Relaxed structures from a DFT study of these cases:
- the reaction O-H* + MoCl5 → O-MoCl4* + HCl on amorphous Ta2O5 with 4.7 OH per nm²
- the reaction MoCl5 → MoCl4* + Cl* (with one of the surface's O pulled off it and onto the Mo in the product's settled form) on amorphous Ta2O5 with 4.7 OH per nm²
- MoCl5 adsorbed on amorphous Ta2O5 with 4.7 OH per nm²

They can include metastable forms and reference structures, such as a clean host or a free molecule. Learned potentials proposed many of the starting structures, and made any amorphous part.

A slab (Cl5H12MoO66Ta24, net moment 1 μB), relaxed in r2SCAN+rVV10 with the first 49 atoms held:
108
Lattice="11.1278 0 0 -0.443 11.4116 0 0 0 32.5" pbc="T T F"
H 3.724 9.519 6
H 2.882 7.387 6.176
O 2.842 9.295 6.318
O 2.924 6.495 6.567
H 0.595 9.244 6.573
H 1.854 0.684 7.546
O 0.745 9.534 7.479
H 6.773 5.905 7.679
O 9.882 7.999 7.74
O 7.698 6.181 7.752
O 4.599 10.292 7.785
O 2.536 0.328 8.125
O 4.84 5.154 8.054
Ta 2.679 9.712 8.248
Ta 3.183 6.081 8.387
O 7.596 0.341 8.471
O 9.711 10.951 8.577
H 5.228 4.592 8.747
O 1.61 5.16 8.701
O 10.525 2.332 8.774
O 10.202 5.142 8.752
Ta 9.133 6.652 8.841
O 3.209 7.957 8.753
Ta 5.841 0.005 9.033
O 1.934 2.64 8.963
Ta 10.502 9.309 9.037
O 4.866 1.625 9.154
Ta 9.224 1.087 9.33
Ta 0.372 3.85 9.551
O 7.918 2.576 9.663
O 1.227 9.526 9.707
Ta 3.028 1.444 9.814
O 8.508 8.423 9.819
O 3.427 10.754 9.916
O -0.254 7.551 10.128
O 3.652 5.792 10.381
O 8.093 5.994 10.474
O 5.946 4.169 10.618
O 5.814 10.594 10.649
Ta 7.89 4.029 10.814
O 9.86 3.814 10.904
O 9.649 0.663 11.041
O 5.704 8.032 10.97
O 10.435 9.963 11.014
O 1.763 1.004 11.234
O 3.557 2.826 11.165
O 1.224 3.877 11.188
Ta 7.494 7.897 11.373
O 2.809 8.551 11.393
Ta 4.339 4.614 11.541
Ta 0.816 8.437 11.547
Ta 4.372 9.528 11.648
Ta -0.205 11.41 12.214
O 1.278 6.727 12.399
O -0.043 2.043 12.533
O 7.773 9.377 12.473
O 7.992 3.528 12.589
O 3.714 11.16 12.63
Ta 1.917 2.732 12.691
O 1.007 9.991 12.717
O 10.291 8.078 12.759
O 5.396 5.445 12.903
Ta 10.023 3.591 12.982
O 2.944 4.55 12.959
O 9.985 5.428 12.98
O 7.73 6.802 12.99
O 4.828 8.95 13.353
O 1.695 0.927 13.669
O 9.744 11.121 13.705
O 0.788 3.922 13.797
O 3.553 2.329 13.874
Ta 1.738 5.835 13.996
Ta 9.68 6.996 14.111
Ta 8.251 10.133 14.194
O 6.736 11.196 14.222
Ta 3.437 0.239 14.262
Ta 6.556 5.887 14.32
O 3.073 7.11 14.289
H 4.072 2.98 14.366
O 9.413 3.144 14.734
O 0.2 6.615 14.93
O 8.689 8.439 14.972
O 2.897 9.949 15.047
O 8.387 5.644 15.147
O 5.721 7.181 15.24
Ta 4.099 8.442 15.189
O 4.986 0.737 15.281
O 6.344 4.248 15.302
Ta 8.089 3.733 15.927
Ta 6.617 0.291 16.096
Cl 2.526 4.862 16.099
O 5.49 9.641 16.129
O 7.42 1.993 16.223
O 8.031 10.735 16.191
Cl 2.407 1.389 16.62
O 3.555 7.736 16.836
H 5.943 9.146 16.823
H 8.643 10.551 16.933
H 3.184 6.86 17.032
Cl 10.436 1.58 17.395
O 8.581 4.23 17.656
O 6.098 0.189 17.902
H 9.202 3.752 18.222
Cl 10.32 9.887 18.238
Mo 1.108 0.294 18.284
Cl 2.432 10.18 18.418
H 4.93 11.151 18.356
O 1.218 0.998 19.768

A slab (H12O66Ta24), relaxed in r2SCAN+rVV10 with the first 49 atoms held:
102
Lattice="11.1278 0 0 -0.443 11.4116 0 0 0 32.5" pbc="T T F"
H 3.724 9.519 6
H 2.882 7.387 6.176
O 2.842 9.295 6.318
O 2.924 6.495 6.567
H 0.595 9.244 6.573
H 1.854 0.684 7.546
O 0.745 9.534 7.479
H 6.773 5.905 7.679
O 9.882 7.999 7.74
O 7.698 6.181 7.752
O 4.599 10.292 7.785
O 2.536 0.328 8.125
O 4.84 5.154 8.054
Ta 2.679 9.712 8.248
Ta 3.183 6.081 8.387
O 7.596 0.341 8.471
O 9.711 10.951 8.577
H 5.228 4.592 8.747
O 1.61 5.16 8.701
O 10.525 2.332 8.774
O 10.202 5.142 8.752
Ta 9.133 6.652 8.841
O 3.209 7.957 8.753
Ta 5.841 0.005 9.033
O 1.934 2.64 8.963
Ta 10.502 9.309 9.037
O 4.866 1.625 9.154
Ta 9.224 1.087 9.33
Ta 0.372 3.85 9.551
O 7.918 2.576 9.663
O 1.227 9.526 9.707
Ta 3.028 1.444 9.814
O 8.508 8.423 9.819
O 3.427 10.754 9.916
O -0.254 7.551 10.128
O 3.652 5.792 10.381
O 8.093 5.994 10.474
O 5.946 4.169 10.618
O 5.814 10.594 10.649
Ta 7.89 4.029 10.814
O 9.86 3.814 10.904
O 9.649 0.663 11.041
O 5.704 8.032 10.97
O 10.435 9.963 11.014
O 1.763 1.004 11.234
O 3.557 2.826 11.165
O 1.224 3.877 11.188
Ta 7.494 7.897 11.373
O 2.809 8.551 11.393
Ta 4.335 4.612 11.547
Ta 0.832 8.476 11.512
Ta 4.396 9.507 11.645
Ta 0.224 0.011 12.222
O 1.21 6.716 12.307
O 7.727 9.407 12.463
O 3.738 11.208 12.51
O -0.047 2.038 12.557
O 8.014 3.521 12.588
Ta 1.962 2.696 12.727
O 10.26 8.104 12.737
O 1.004 10.001 12.713
O 5.387 5.523 12.874
Ta 10.049 3.603 12.975
O 2.943 4.576 12.97
O 9.974 5.443 12.987
O 7.718 6.834 13.003
O 4.84 9.003 13.335
O 3.539 2.246 13.705
O 9.692 11.113 13.694
O 1.588 0.859 13.764
O 0.808 3.931 13.853
Ta 1.725 5.877 13.869
Ta 3.429 0.302 14.091
Ta 9.665 7.028 14.083
O 3.071 7.118 14.129
Ta 8.189 10.157 14.164
O 6.695 11.293 14.244
Ta 6.495 5.963 14.321
O 9.401 3.171 14.742
O 0.181 6.645 14.898
O 8.667 8.486 14.971
O 2.856 10.027 15.024
O 6.286 4.288 15.239
O 8.334 5.684 15.162
Ta 3.942 8.455 15.248
O 5.652 7.228 15.284
O 4.795 0.747 15.454
Ta 8.006 3.751 15.856
O 2.383 5.415 15.924
Ta 6.494 0.324 16.065
O 5.397 9.677 16.142
O 7.344 2.022 16.234
O 7.975 10.74 16.178
H 2.736 6.295 16.368
H 1.755 5.005 16.526
H 6.081 9.091 16.489
O 3.259 7.662 16.692
H 8.387 10.315 16.934
O 8.577 4.22 17.592
H 8.732 5.111 17.916
O 6.32 0.154 17.967
H 5.435 10.854 18.434

A slab (Cl4H11MoO66Ta24, net moment 1 μB), relaxed in r2SCAN+rVV10 with the first 49 atoms held:
106
Lattice="11.1278 0 0 -0.443 11.4116 0 0 0 32.5" pbc="T T F"
H 3.724 9.519 6
H 2.882 7.387 6.176
O 2.842 9.295 6.318
O 2.924 6.495 6.567
H 0.595 9.244 6.573
H 1.854 0.684 7.546
O 0.745 9.534 7.479
H 6.773 5.905 7.679
O 9.882 7.999 7.74
O 7.698 6.181 7.752
O 4.599 10.292 7.785
O 2.536 0.328 8.125
O 4.84 5.154 8.054
Ta 2.679 9.712 8.248
Ta 3.183 6.081 8.387
O 7.596 0.341 8.471
O 9.711 10.951 8.577
H 5.228 4.592 8.747
O 1.61 5.16 8.701
O 10.525 2.332 8.774
O 10.202 5.142 8.752
Ta 9.133 6.652 8.841
O 3.209 7.957 8.753
Ta 5.841 0.005 9.033
O 1.934 2.64 8.963
Ta 10.502 9.309 9.037
O 4.866 1.625 9.154
Ta 9.224 1.087 9.33
Ta 0.372 3.85 9.551
O 7.918 2.576 9.663
O 1.227 9.526 9.707
Ta 3.028 1.444 9.814
O 8.508 8.423 9.819
O 3.427 10.754 9.916
O -0.254 7.551 10.128
O 3.652 5.792 10.381
O 8.093 5.994 10.474
O 5.946 4.169 10.618
O 5.814 10.594 10.649
Ta 7.89 4.029 10.814
O 9.86 3.814 10.904
O 9.649 0.663 11.041
O 5.704 8.032 10.97
O 10.435 9.963 11.014
O 1.763 1.004 11.234
O 3.557 2.826 11.165
O 1.224 3.877 11.188
Ta 7.494 7.897 11.373
O 2.809 8.551 11.393
Ta 4.351 9.535 11.538
Ta 4.318 4.612 11.557
Ta 0.791 8.388 11.585
Ta -0.209 11.393 12.221
O 1.29 6.794 12.507
O 7.702 9.397 12.476
O 3.779 11.146 12.537
O -0.043 2.021 12.561
O 7.996 3.494 12.581
Ta 1.948 2.719 12.712
O 10.215 8.07 12.741
O 0.999 9.975 12.718
O 5.362 5.533 12.871
Ta 10.017 3.573 12.991
O 2.909 4.601 12.953
O 9.939 5.416 12.999
O 7.685 6.82 13
O 4.861 8.965 13.312
O 3.601 2.269 13.639
O 9.702 11.095 13.69
O 1.641 0.874 13.782
O 0.765 3.911 13.818
Ta 3.489 0.391 14.097
Ta 1.712 5.765 14.136
Ta 9.629 6.99 14.111
Ta 8.19 10.159 14.181
Ta 6.484 5.922 14.32
O 6.711 11.311 14.252
O 2.951 7.215 14.471
O 9.392 3.182 14.773
O 0.113 6.578 14.97
O 8.646 8.473 14.965
Ta 4.101 8.574 14.978
O 2.932 10.044 15.004
O 6.299 4.23 15.194
O 8.306 5.688 15.162
O 5.589 7.161 15.278
O 4.828 0.778 15.472
O 2.37 5.006 15.732
Ta 8.003 3.763 15.904
O 5.504 9.655 16.04
Ta 6.537 0.326 16.107
O 8.019 10.756 16.186
O 7.367 2.019 16.267
H 3.028 5.041 16.434
H 6.034 9.107 16.645
H 8.364 10.258 16.933
O 3.626 7.955 17.066
O 8.537 4.271 17.62
O 6.312 0.072 17.951
Cl 4.804 5.142 18.068
H 8.234 4.995 18.178
Cl 6.674 7.685 18.316
Mo 4.332 7.392 18.513
H 5.573 10.81 18.581
Cl 2.664 6.65 19.876
Cl 4.421 9.292 19.857

A slab (H12O66Ta24), relaxed in r2SCAN+rVV10 with the first 49 atoms held:
102
Lattice="11.1278 0 0 -0.443 11.4116 0 0 0 32.5" pbc="T T F"
H 3.724 9.519 6
H 2.882 7.387 6.176
O 2.842 9.295 6.318
O 2.924 6.495 6.567
H 0.595 9.244 6.573
H 1.854 0.684 7.546
O 0.745 9.534 7.479
H 6.773 5.905 7.679
O 9.882 7.999 7.74
O 7.698 6.181 7.752
O 4.599 10.292 7.785
O 2.536 0.328 8.125
O 4.84 5.154 8.054
Ta 2.679 9.712 8.248
Ta 3.183 6.081 8.387
O 7.596 0.341 8.471
O 9.711 10.951 8.577
H 5.228 4.592 8.747
O 1.61 5.16 8.701
O 10.525 2.332 8.774
O 10.202 5.142 8.752
Ta 9.133 6.652 8.841
O 3.209 7.957 8.753
Ta 5.841 0.005 9.033
O 1.934 2.64 8.963
Ta 10.502 9.309 9.037
O 4.866 1.625 9.154
Ta 9.224 1.087 9.33
Ta 0.372 3.85 9.551
O 7.918 2.576 9.663
O 1.227 9.526 9.707
Ta 3.028 1.444 9.814
O 8.508 8.423 9.819
O 3.427 10.754 9.916
O -0.254 7.551 10.128
O 3.652 5.792 10.381
O 8.093 5.994 10.474
O 5.946 4.169 10.618
O 5.814 10.594 10.649
Ta 7.89 4.029 10.814
O 9.86 3.814 10.904
O 9.649 0.663 11.041
O 5.704 8.032 10.97
O 10.435 9.963 11.014
O 1.763 1.004 11.234
O 3.557 2.826 11.165
O 1.224 3.877 11.188
Ta 7.494 7.897 11.373
O 2.809 8.551 11.393
Ta 4.335 4.612 11.547
Ta 0.832 8.477 11.512
Ta 4.396 9.507 11.647
Ta 0.222 0.012 12.222
O 1.211 6.716 12.307
O 7.729 9.406 12.461
O 3.735 11.206 12.509
O -0.049 2.04 12.555
O 8.014 3.521 12.589
Ta 1.962 2.696 12.726
O 10.264 8.105 12.741
O 1.006 10.004 12.712
O 5.386 5.528 12.872
Ta 10.049 3.604 12.976
O 2.944 4.575 12.971
O 9.972 5.444 12.985
O 7.719 6.835 13.004
O 4.839 9.004 13.337
O 3.537 2.242 13.704
O 9.69 11.114 13.694
O 1.583 0.86 13.765
O 0.809 3.932 13.851
Ta 1.726 5.877 13.869
Ta 3.421 0.298 14.089
Ta 9.667 7.027 14.083
O 3.07 7.12 14.13
Ta 8.188 10.155 14.163
O 6.686 11.28 14.238
Ta 6.492 5.969 14.321
O 9.405 3.179 14.745
O 0.183 6.641 14.898
O 8.666 8.485 14.969
O 2.851 10.025 15.026
O 6.279 4.294 15.236
O 8.331 5.685 15.166
O 5.652 7.234 15.286
Ta 3.939 8.455 15.252
O 4.786 0.744 15.453
Ta 8 3.755 15.851
O 2.396 5.409 15.917
Ta 6.488 0.324 16.057
O 7.337 2.021 16.199
O 5.388 9.681 16.155
O 7.971 10.743 16.174
H 2.741 6.289 16.368
H 1.791 4.973 16.524
H 6.071 9.098 16.506
O 3.256 7.658 16.694
H 8.391 10.338 16.936
O 8.55 4.189 17.602
O 6.334 0.183 17.963
H 8.648 5.066 17.98
H 5.453 10.892 18.445

A slab (Cl4H11MoO66Ta24, net moment 1 μB), relaxed in r2SCAN+rVV10 with the first 49 atoms held:
106
Lattice="11.1278 0 0 -0.443 11.4116 0 0 0 32.5" pbc="T T F"
H 3.724 9.519 6
H 2.882 7.387 6.176
O 2.842 9.295 6.318
O 2.924 6.495 6.567
H 0.595 9.244 6.573
H 1.854 0.684 7.546
O 0.745 9.534 7.479
H 6.773 5.905 7.679
O 9.882 7.999 7.74
O 7.698 6.181 7.752
O 4.599 10.292 7.785
O 2.536 0.328 8.125
O 4.84 5.154 8.054
Ta 2.679 9.712 8.248
Ta 3.183 6.081 8.387
O 7.596 0.341 8.471
O 9.711 10.951 8.577
H 5.228 4.592 8.747
O 1.61 5.16 8.701
O 10.525 2.332 8.774
O 10.202 5.142 8.752
Ta 9.133 6.652 8.841
O 3.209 7.957 8.753
Ta 5.841 0.005 9.033
O 1.934 2.64 8.963
Ta 10.502 9.309 9.037
O 4.866 1.625 9.154
Ta 9.224 1.087 9.33
Ta 0.372 3.85 9.551
O 7.918 2.576 9.663
O 1.227 9.526 9.707
Ta 3.028 1.444 9.814
O 8.508 8.423 9.819
O 3.427 10.754 9.916
O -0.254 7.551 10.128
O 3.652 5.792 10.381
O 8.093 5.994 10.474
O 5.946 4.169 10.618
O 5.814 10.594 10.649
Ta 7.89 4.029 10.814
O 9.86 3.814 10.904
O 9.649 0.663 11.041
O 5.704 8.032 10.97
O 10.435 9.963 11.014
O 1.763 1.004 11.234
O 3.557 2.826 11.165
O 1.224 3.877 11.188
Ta 7.494 7.897 11.373
O 2.809 8.551 11.393
Ta 4.331 4.616 11.555
Ta 0.794 8.462 11.553
Ta 4.367 9.514 11.563
Ta 0.203 0.017 12.234
O -0.048 2.039 12.539
O 1.351 6.799 12.475
O 7.717 9.378 12.483
O 8.005 3.537 12.594
O 3.793 11.11 12.556
Ta 1.956 2.701 12.713
O 1.018 10.018 12.689
O 5.378 5.57 12.831
O 10.304 8.059 12.768
Ta 10.033 3.589 13.005
O 2.94 4.58 12.985
O 10.023 5.426 12.968
O 7.739 6.809 12.977
O 4.808 8.868 13.321
O 3.557 2.203 13.639
O 9.684 11.103 13.694
O 1.573 0.864 13.79
O 0.806 3.895 13.863
Ta 1.726 5.843 14.011
Ta 3.413 0.29 14.102
Ta 9.649 6.975 14.12
Ta 8.174 10.154 14.203
O 6.687 11.269 14.216
Ta 6.529 5.901 14.292
O 2.994 6.987 14.713
O 9.409 3.134 14.758
O 2.844 9.923 14.935
O 0.152 6.558 14.964
O 8.673 8.448 14.95
O 6.279 4.185 15.102
O 8.333 5.631 15.116
Ta 4.177 8.571 15.076
O 5.657 7.131 15.268
O 4.693 0.723 15.479
Ta 7.932 3.632 15.845
O 2.239 4.742 15.888
O 5.36 9.7 15.975
Ta 6.41 0.171 16.093
H 1.886 3.863 16.06
O 7.307 1.907 16.154
O 7.946 10.659 16.198
H 3.002 4.9 16.485
H 8.159 10.025 16.89
O 3.721 7.904 17.151
O 8.371 4.182 17.574
Cl 4.661 4.966 17.805
O 6.248 0.079 17.956
H 8.03 4.96 18.04
Cl 6.841 7.189 18.387
Mo 4.513 7.239 18.509
H 5.61 10.792 18.599
Cl 4.784 9.133 19.846
Cl 2.993 6.518 20.039

A slab (Cl5H12MoO66Ta24, net moment 1 μB), relaxed in r2SCAN+rVV10 with the first 49 atoms held:
108
Lattice="11.1278 0 0 -0.443 11.4116 0 0 0 32.5" pbc="T T F"
H 3.724 9.519 6
H 2.882 7.387 6.176
O 2.842 9.295 6.318
O 2.924 6.495 6.567
H 0.595 9.244 6.573
H 1.854 0.684 7.546
O 0.745 9.534 7.479
H 6.773 5.905 7.679
O 9.882 7.999 7.74
O 7.698 6.181 7.752
O 4.599 10.291 7.785
O 2.536 0.328 8.125
O 4.84 5.154 8.054
Ta 2.679 9.712 8.248
Ta 3.183 6.081 8.387
O 7.596 0.341 8.471
O 9.711 10.951 8.577
H 5.228 4.593 8.747
O 1.61 5.16 8.701
O 10.525 2.332 8.774
O 10.202 5.142 8.752
Ta 9.133 6.652 8.841
O 3.209 7.957 8.753
Ta 5.841 0.005 9.033
O 1.934 2.64 8.963
Ta 10.502 9.309 9.037
O 4.866 1.625 9.154
Ta 9.224 1.087 9.33
Ta 0.371 3.85 9.551
O 7.918 2.576 9.663
O 1.227 9.525 9.707
Ta 3.028 1.444 9.814
O 8.508 8.423 9.819
O 3.427 10.754 9.916
O -0.254 7.551 10.129
O 3.652 5.793 10.381
O 8.093 5.995 10.474
O 5.946 4.169 10.618
O 5.814 10.594 10.649
Ta 7.89 4.029 10.814
O 9.86 3.814 10.904
O 9.649 0.663 11.041
O 5.704 8.032 10.97
O 10.435 9.963 11.014
O 1.763 1.004 11.234
O 3.557 2.826 11.165
O 1.224 3.877 11.188
Ta 7.494 7.897 11.373
O 2.809 8.551 11.393
Ta 4.331 4.611 11.55
Ta 0.802 8.466 11.543
Ta 4.374 9.515 11.581
Ta 0.214 0.014 12.232
O 1.31 6.769 12.435
O 7.71 9.383 12.489
O 3.781 11.153 12.535
O -0.05 2.036 12.557
O 8.004 3.532 12.592
Ta 1.956 2.701 12.719
O 1.015 10.01 12.696
O 5.392 5.539 12.833
O 10.301 8.071 12.762
Ta 10.026 3.593 13.002
O 2.943 4.583 12.989
O 10.007 5.43 12.985
O 7.752 6.811 12.979
O 4.814 8.932 13.321
O 3.574 2.236 13.649
O 9.695 11.097 13.691
O 1.606 0.869 13.775
O 0.797 3.912 13.838
Ta 1.695 5.824 13.971
Ta 3.459 0.334 14.097
Ta 9.65 7.006 14.12
Ta 8.175 10.172 14.199
O 6.729 11.351 14.223
Ta 6.536 5.903 14.284
O 3.01 7.03 14.543
O 9.413 3.179 14.776
O 0.158 6.569 14.958
O 8.683 8.476 14.958
O 2.897 9.974 14.964
O 6.331 4.205 15.149
O 8.35 5.674 15.141
Ta 4.096 8.521 15.084
O 5.668 7.179 15.183
O 4.798 0.743 15.437
Ta 8.003 3.74 15.906
O 2.2 4.891 15.932
O 5.535 9.665 15.941
Ta 6.511 0.308 16.096
O 7.993 10.732 16.197
O 7.369 1.999 16.261
H 3.037 5.072 16.446
H 1.502 4.793 16.59
H 5.95 9.139 16.694
H 8.226 10.139 16.922
O 3.803 7.989 16.989
O 8.534 4.267 17.612
Cl 4.635 5.215 17.641
O 6.208 0.043 17.912
H 8.182 4.906 18.242
Cl 6.54 8.068 18.186
H 5.408 10.811 18.547
Mo 4.154 7.403 18.663
Cl 1.995 6.725 19.093
Cl 3.806 9.505 19.615
Cl 5.035 6.52 20.586

A slab (H12O66Ta24), relaxed in r2SCAN+rVV10 with the first 49 atoms held:
102
Lattice="11.1278 0 0 -0.443 11.4116 0 0 0 32.5" pbc="T T F"
H 3.724 9.519 6
H 2.882 7.387 6.176
O 2.842 9.295 6.318
O 2.924 6.495 6.567
H 0.595 9.244 6.573
H 1.854 0.684 7.546
O 0.745 9.534 7.479
H 6.773 5.905 7.679
O 9.882 7.999 7.74
O 7.698 6.181 7.752
O 4.599 10.291 7.785
O 2.536 0.328 8.125
O 4.84 5.154 8.054
Ta 2.679 9.712 8.248
Ta 3.183 6.081 8.387
O 7.596 0.341 8.471
O 9.711 10.951 8.577
H 5.228 4.593 8.747
O 1.61 5.16 8.701
O 10.525 2.332 8.774
O 10.202 5.142 8.752
Ta 9.133 6.652 8.841
O 3.209 7.957 8.753
Ta 5.841 0.005 9.033
O 1.934 2.64 8.963
Ta 10.502 9.309 9.037
O 4.866 1.625 9.154
Ta 9.224 1.087 9.33
Ta 0.371 3.85 9.551
O 7.918 2.576 9.663
O 1.227 9.525 9.707
Ta 3.028 1.444 9.814
O 8.508 8.423 9.819
O 3.427 10.754 9.916
O -0.254 7.551 10.129
O 3.652 5.793 10.381
O 8.093 5.995 10.474
O 5.946 4.169 10.618
O 5.814 10.594 10.649
Ta 7.89 4.029 10.814
O 9.86 3.814 10.904
O 9.649 0.663 11.041
O 5.704 8.032 10.97
O 10.435 9.963 11.014
O 1.763 1.004 11.234
O 3.557 2.826 11.165
O 1.224 3.877 11.188
Ta 7.494 7.897 11.373
O 2.809 8.551 11.393
Ta 4.335 4.611 11.547
Ta 0.832 8.477 11.512
Ta 4.396 9.507 11.646
Ta 0.223 0.012 12.222
O 1.21 6.717 12.308
O 7.727 9.407 12.462
O 3.738 11.207 12.51
O -0.048 2.039 12.557
O 8.014 3.521 12.588
Ta 1.962 2.696 12.726
O 10.26 8.104 12.738
O 1.005 10.002 12.714
O 5.386 5.52 12.875
Ta 10.049 3.603 12.976
O 2.943 4.576 12.97
O 9.973 5.443 12.987
O 7.717 6.834 13.004
O 4.84 9.002 13.335
O 3.538 2.245 13.704
O 9.691 11.114 13.695
O 1.586 0.86 13.764
O 0.808 3.931 13.852
Ta 1.725 5.877 13.87
Ta 3.427 0.301 14.09
Ta 9.666 7.028 14.084
O 3.073 7.116 14.13
Ta 8.188 10.156 14.164
O 6.693 11.291 14.242
Ta 6.494 5.964 14.321
O 9.402 3.171 14.744
O 0.182 6.646 14.897
O 8.666 8.486 14.971
O 2.855 10.026 15.024
O 6.287 4.29 15.244
O 8.333 5.685 15.162
Ta 3.942 8.455 15.249
O 5.654 7.229 15.285
O 4.792 0.747 15.453
Ta 8.008 3.755 15.858
O 2.378 5.414 15.927
Ta 6.493 0.326 16.063
O 5.396 9.677 16.142
O 7.342 2.022 16.226
O 7.974 10.741 16.177
H 2.733 6.294 16.369
H 1.741 5.014 16.526
H 6.082 9.092 16.486
O 3.259 7.662 16.693
H 8.386 10.318 16.934
O 8.591 4.211 17.592
O 6.319 0.157 17.965
H 8.653 5.089 17.975
H 5.433 10.855 18.427
